Relaxed structures: R-3m Bi2Se3(0001) on F-43m CdS(111)A

4 cells of Bi2Se3(0001) on 4 of CdS(111)A, with [11-20] along [10-1]; the film is strained by −0.1% and −0.1% in the plane and +0.2% along its normal. The learned potential PET-MAD placed the film on the substrate, for up to three pairs of terminations. DFT then relaxed up to 6 Å on each side of the interface, with the rest of the substrate held and the rest of the film rigid, and the same atoms of each slab alone.

The interface (24 Bi, 28 Cd, 28 S and 36 Se atoms), relaxed in r2SCAN+rVV10:
116
Lattice="8.2902 0 0 -4.1451 7.1795 0 0 0 64" pbc="T T F"
Cd 2.061 1.176 6.551
S 2.071 5.981 7.368
S 0.082 2.338 7.538
S 4.052 2.338 7.517
S -2.072 6.07 7.546
Cd 6.21 3.574 8.168
Cd 2.069 3.78 8.473
Cd 0.167 7.077 8.48
Cd 3.975 7.074 8.485
S 6.218 3.588 10.78
S 2.072 3.595 10.982
S 0.005 7.177 10.986
S 4.141 7.179 10.99
Cd 2.072 1.197 11.765
Cd 6.218 1.197 11.765
Cd 0 4.786 11.765
Cd 4.145 4.786 11.765
S 2.072 1.197 14.303
S 6.218 1.197 14.303
S 0 4.786 14.303
S 4.145 4.786 14.303
Cd 0 2.393 15.149
Cd 4.145 2.393 15.149
Cd -2.073 5.983 15.149
Cd 2.072 5.983 15.149
S 0 2.393 17.688
S 4.145 2.393 17.688
S -2.073 5.983 17.688
S 2.072 5.983 17.688
Cd 0 0 18.534
Cd 4.145 0 18.534
Cd -2.073 3.59 18.534
Cd 2.072 3.59 18.534
S 0 0 21.072
S 4.145 0 21.072
S -2.073 3.59 21.072
S 2.072 3.59 21.072
Cd 2.072 1.197 21.918
Cd 6.218 1.197 21.918
Cd 0 4.786 21.918
Cd 4.145 4.786 21.918
S 2.094 1.206 24.441
S 6.247 1.203 24.441
S 4.168 4.801 24.441
S 0.019 4.796 24.483
Cd 4.174 2.402 25.233
Cd 0.028 2.374 25.337
Cd -2.073 6.008 25.338
Cd 2.119 6.003 25.332
S 4.188 2.409 27.798
S 0.043 2.198 27.87
S -2.229 6.114 27.871
S 2.298 6.106 27.863
Cd 1.989 3.68 28.05
Cd 0.038 7.042 28.049
Cd -1.901 3.686 28.05
Se 0.092 0.047 30.946
Se 4.235 0.055 31.033
Se -1.988 3.633 31.035
Se 2.169 3.633 31.034
Bi -2.01 6.048 32.549
Bi 2.2 6.048 32.549
Bi 0.095 2.4 32.55
Bi 4.239 2.439 32.591
Se 2.166 1.24 34.492
Se 6.315 1.239 34.49
Se 0.098 4.83 34.505
Se 4.24 4.832 34.492
Bi 0.104 0.039 36.431
Bi 4.249 0.039 36.431
Bi -1.969 3.629 36.431
Bi 2.176 3.629 36.431
Se 0.104 2.433 37.993
Se 4.249 2.433 37.993
Se -1.969 6.022 37.993
Se 2.176 6.022 37.993
Se 2.176 1.236 40.746
Se 6.322 1.236 40.746
Se 0.104 4.826 40.746
Se 4.249 4.826 40.746
Bi 0.104 0.039 42.308
Bi 4.249 0.039 42.308
Bi -1.969 3.629 42.308
Bi 2.176 3.629 42.308
Se 0.104 2.433 44.248
Se 4.249 2.433 44.248
Se -1.969 6.022 44.248
Se 2.176 6.022 44.248
Bi 2.176 1.236 46.188
Bi 6.322 1.236 46.188
Bi 0.104 4.826 46.188
Bi 4.249 4.826 46.188
Se 0.104 0.039 47.75
Se 4.249 0.039 47.75
Se -1.969 3.629 47.75
Se 2.176 3.629 47.75
Se 0.104 2.433 50.503
Se 4.249 2.433 50.503
Se -1.969 6.022 50.503
Se 2.176 6.022 50.503
Bi 2.176 1.236 52.066
Bi 6.322 1.236 52.066
Bi 0.104 4.826 52.066
Bi 4.249 4.826 52.066
Se 0.109 0.043 53.986
Se 4.254 0.043 53.986
Se -1.964 3.633 53.986
Se 2.181 3.633 53.986
Bi 0.11 2.439 55.922
Bi 4.255 2.439 55.922
Bi -1.962 6.028 55.922
Bi 2.183 6.028 55.922
Se 2.184 1.243 57.463
Se 6.33 1.243 57.463
Se 0.112 4.832 57.463
Se 4.257 4.832 57.463

The strained slab of R-3m Bi2Se3(0001) alone (24 Bi and 36 Se atoms), relaxed in r2SCAN+rVV10:
60
Lattice="8.2902 0 0 -4.1451 7.1795 0 0 0 40.32" pbc="T T F"
Se 0.11 0.049 6.944
Se 4.255 0.049 6.944
Se -1.963 3.639 6.944
Se 2.182 3.639 6.944
Bi 0.108 2.442 8.486
Bi 4.253 2.442 8.486
Bi -1.964 6.032 8.486
Bi 2.181 6.032 8.486
Se 2.185 1.244 10.425
Se 6.33 1.244 10.425
Se 0.112 4.834 10.425
Se 4.257 4.834 10.425
Bi 0.11 0.047 12.344
Bi 4.255 0.047 12.344
Bi -1.962 3.637 12.344
Bi 2.183 3.637 12.344
Se 0.11 2.44 13.906
Se 4.255 2.44 13.906
Se -1.962 6.03 13.906
Se 2.183 6.03 13.906
Se 2.183 1.244 16.659
Se 6.328 1.244 16.659
Se 0.11 4.834 16.659
Se 4.255 4.834 16.659
Bi 0.11 0.047 18.221
Bi 4.255 0.047 18.221
Bi -1.962 3.637 18.221
Bi 2.183 3.637 18.221
Se 0.11 2.44 20.161
Se 4.255 2.44 20.161
Se -1.962 6.03 20.161
Se 2.183 6.03 20.161
Bi 2.183 1.244 22.101
Bi 6.328 1.244 22.101
Bi 0.11 4.834 22.101
Bi 4.255 4.834 22.101
Se 0.11 0.047 23.663
Se 4.255 0.047 23.663
Se -1.962 3.637 23.663
Se 2.183 3.637 23.663
Se 0.11 2.44 26.416
Se 4.255 2.44 26.416
Se -1.962 6.03 26.416
Se 2.183 6.03 26.416
Bi 2.183 1.244 27.978
Bi 6.328 1.244 27.978
Bi 0.11 4.834 27.978
Bi 4.255 4.834 27.978
Se 0.116 0.051 29.898
Se 4.261 0.051 29.898
Se -1.957 3.64 29.898
Se 2.188 3.64 29.898
Bi 0.117 2.447 31.835
Bi 4.262 2.447 31.835
Bi -1.956 6.036 31.835
Bi 2.189 6.036 31.835
Se 2.191 1.25 33.376
Se 6.336 1.25 33.376
Se 0.119 4.84 33.376
Se 4.264 4.84 33.376

The interface (24 Bi, 28 Cd, 28 S and 36 Se atoms), relaxed in r2SCAN+rVV10:
116
Lattice="8.2902 0 0 -4.1451 7.1795 0 0 0 64" pbc="T T F"
S 4.142 2.344 6.824
S -2.031 6.013 6.827
S 2.023 6.007 6.824
Cd 4.143 0.003 7.778
Cd 2.458 3.814 7.819
Cd 5.827 3.816 7.814
Cd 4.139 6.735 7.816
S -0.002 0.014 10.307
S 4.142 0 10.343
S -2.066 3.585 10.306
S 2.059 3.585 10.309
Cd 2.086 1.189 11.149
Cd 6.199 1.188 11.148
Cd -0.005 4.804 11.148
Cd 4.142 4.788 11.167
S 2.072 1.197 13.69
S 6.218 1.197 13.69
S 0 4.786 13.69
S 4.145 4.786 13.69
Cd 0 2.393 14.536
Cd 4.145 2.393 14.536
Cd -2.073 5.983 14.536
Cd 2.072 5.983 14.536
S 0 2.393 17.075
S 4.145 2.393 17.075
S -2.073 5.983 17.075
S 2.072 5.983 17.075
Cd 0 0 17.921
Cd 4.145 0 17.921
Cd -2.073 3.59 17.921
Cd 2.072 3.59 17.921
S 0 0 20.459
S 4.145 0 20.459
S -2.073 3.59 20.459
S 2.072 3.59 20.459
Cd 2.072 1.197 21.305
Cd 6.218 1.197 21.305
Cd 0 4.786 21.305
Cd 4.145 4.786 21.305
S 2.072 1.197 23.843
S 6.218 1.197 23.843
S 0 4.786 23.843
S 4.145 4.786 23.843
Cd -0.011 2.387 24.643
Cd 4.16 2.389 24.689
Cd -2.073 5.981 24.699
Cd 2.076 5.992 24.693
S 4.333 2.308 27.223
S -0.027 2.465 27.159
S 2.078 5.982 27.234
S -2.168 6.064 27.245
Cd 2.238 3.526 27.802
Cd -0.06 0.118 28.104
Cd -2.011 3.708 28.161
Cd -0.035 7.087 28.183
S 1.652 2.718 30.169
Se 0.281 4.669 30.166
Se 7.514 0.39 30.726
Se 3.507 0.516 30.742
Se 5.295 4.111 30.784
Bi 1.558 6.015 32.241
Bi -2.691 6.601 32.231
Bi 3.116 3.263 32.297
Bi -0.949 2.902 32.453
Se 1.33 1.726 34.211
Se -0.674 5.255 34.16
Se 5.587 1.733 34.269
Se 3.622 5.402 34.439
Bi 3.516 0.551 36.213
Bi 7.661 0.551 36.213
Bi 1.443 4.141 36.213
Bi 5.588 4.141 36.213
Se -0.629 2.944 37.776
Se 3.516 2.944 37.776
Se -2.702 6.534 37.776
Se 1.443 6.534 37.776
Se 1.443 1.748 40.529
Se 5.588 1.748 40.529
Se -0.629 5.337 40.529
Se 3.516 5.337 40.529
Bi 3.516 0.551 42.091
Bi 7.661 0.551 42.091
Bi 1.443 4.141 42.091
Bi 5.588 4.141 42.091
Se -0.629 2.944 44.031
Se 3.516 2.944 44.031
Se -2.702 6.534 44.031
Se 1.443 6.534 44.031
Bi 1.443 1.748 45.97
Bi 5.588 1.748 45.97
Bi -0.629 5.337 45.97
Bi 3.516 5.337 45.97
Se 3.516 0.551 47.533
Se 7.661 0.551 47.533
Se 1.443 4.141 47.533
Se 5.588 4.141 47.533
Se -0.629 2.944 50.286
Se 3.516 2.944 50.286
Se -2.702 6.534 50.286
Se 1.443 6.534 50.286
Bi 1.443 1.748 51.848
Bi 5.588 1.748 51.848
Bi -0.629 5.337 51.848
Bi 3.516 5.337 51.848
Se 3.521 0.554 53.768
Se 7.666 0.554 53.768
Se 1.448 4.144 53.768
Se 5.593 4.144 53.768
Bi -0.623 2.95 55.705
Bi 3.522 2.95 55.705
Bi -2.696 6.54 55.705
Bi 1.45 6.54 55.705
Se 1.451 1.754 57.245
Se 5.597 1.754 57.245
Se -0.621 5.344 57.245
Se 3.524 5.344 57.245
